Relaxed surfaces of TaRhO4 (I41md)

Miller indices refer to the conventional cell with roughly a = 6.6 Å, c = 6.0 Å. A slab's termination, or an adsorbate's site, needn't be the most stable one. Unless it was free, the lattice is the bulk crystal's, which may come from another functional.

A (100) slab with H added as an adsorbate (HO24Rh6Ta6), relaxed in r2SCAN with the first 22 atoms held:
37
Lattice="6.0312 0 0 0 6.6811 0 0 0 24.2745" pbc="T T F"
O 1.481 0 6.2
O 4.519 0 6.294
Ta 0.025 0 7.322
O 2.907 2.013 7.447
O 0.07 2.084 7.41
O 0.07 4.597 7.41
O 2.907 4.668 7.447
Rh 4.484 3.341 7.502
Rh 2.981 0 7.559
Ta 1.55 3.341 7.772
O 1.398 0 8.865
O 4.545 0 8.902
O 4.52 3.341 9.469
O 1.577 3.341 9.634
Rh 1.491 0 10.887
Ta 4.614 0 10.887
O 3.048 1.366 10.887
O 5.98 1.354 10.887
Ta 3.249 3.341 10.887
Rh 6.017 3.341 10.887
O 3.048 5.315 10.887
O 5.98 5.327 10.887
O 1.575 3.333 12.18
O 4.516 3.337 12.296
O 1.409 0.012 12.935
O 4.566 0.001 12.955
Ta 1.531 3.34 14.034
Rh 2.963 0.004 14.28
O 2.885 2.027 14.42
Rh 4.463 3.353 14.353
O 0.067 4.633 14.441
O 2.876 4.669 14.383
Ta 0.132 6.679 14.361
O 0.061 2.064 14.463
O 4.501 6.655 15.614
O 1.445 0.018 15.656
H 4.342 0.576 16.347

A (100) slab with H added as an adsorbate (HO24Rh6Ta6), relaxed in r2SCAN with the first 22 atoms held:
37
Lattice="6.0312 0 0 0 6.6811 0 0 0 24.2745" pbc="T T F"
O 1.481 0 6.2
O 4.519 0 6.294
Ta 0.025 0 7.322
O 2.907 2.013 7.447
O 0.07 2.084 7.41
O 0.07 4.597 7.41
O 2.907 4.668 7.447
Rh 4.484 3.341 7.502
Rh 2.981 0 7.559
Ta 1.55 3.341 7.772
O 1.398 0 8.865
O 4.545 0 8.902
O 4.52 3.341 9.469
O 1.577 3.341 9.634
Rh 1.491 0 10.887
Ta 4.614 0 10.887
O 3.048 1.366 10.887
O 5.98 1.354 10.887
Ta 3.249 3.341 10.887
Rh 6.017 3.341 10.887
O 3.048 5.315 10.887
O 5.98 5.327 10.887
O 1.577 3.333 12.169
O 4.52 3.337 12.304
O 1.355 0.01 12.944
O 4.558 0.018 12.967
Ta 1.553 3.354 14.022
Rh 2.958 0.007 14.283
Ta 5.972 0.006 14.382
O 2.899 2.039 14.438
Rh 4.506 3.349 14.394
O 2.909 4.663 14.377
O 0.127 2.054 14.519
O 0.122 4.648 14.484
O 4.521 0.016 15.532
O 1.506 6.65 15.734
H 1.702 0.664 16.369
